Relaxed crystal structures

Pd2Cd2Al (I4/mmm), relaxed in r2SCAN:
{"group": "I4/mmm", "cell": {"a": 3.016, "c": 18.31}, "sites": [["Al", "2a", 0, 0, 0], ["Pd", "4e", 0, 0, 0.4195], ["Cd", "4e", 0, 0, 0.1868]]}

Pd2Hg2Al (I4/mmm), relaxed in r2SCAN:
{"group": "I4/mmm", "cell": {"a": 3.015, "c": 19.089}, "sites": [["Al", "2a", 0, 0, 0], ["Pd", "4e", 0, 0, 0.4233], ["Hg", "4e", 0, 0, 0.1846]]}

Pd2Hg2Al (Cmmm), relaxed in r2SCAN:
{"group": "Cmmm", "cell": {"a": 3.017, "b": 19.2, "c": 3.026}, "sites": [["Pd", "4i", 0, 0.076, 0], ["Hg", "4j", 0, 0.3175, 0.5], ["Al", "2c", 0.5, 0, 0.5]]}

NiPd2Hg2Al2 (Cmmm), relaxed in r2SCAN:
{"group": "Cmmm", "cell": {"a": 2.972, "b": 25.05, "c": 2.984}, "sites": [["Ni", "2a", 0, 0, 0], ["Al", "4j", 0, 0.4452, 0.5], ["Pd", "4i", 0, 0.1135, 0], ["Hg", "4j", 0, 0.3026, 0.5]]}

NiPd2Ag2Al2 (I4/mmm), relaxed in r2SCAN:
{"group": "I4/mmm", "cell": {"a": 2.908, "c": 23.913}, "sites": [["Ni", "2a", 0, 0, 0], ["Al", "4e", 0, 0, 0.4409], ["Pd", "4e", 0, 0, 0.1228], ["Ag", "4e", 0, 0, 0.2927]]}

Pd5Ag4Al (Cmmm), relaxed in r2SCAN:
{"group": "Cmmm", "cell": {"a": 4.072, "b": 18.881, "c": 4.081}, "sites": [["Al", "2a", 0, 0, 0], ["Pd", "2c", 0.5, 0, 0.5], ["Pd", "4i", 0, 0.4079, 0], ["Pd", "4j", 0, 0.0915, 0.5], ["Ag", "4i", 0, 0.1958, 0], ["Ag", "4j", 0, 0.3041, 0.5]]}
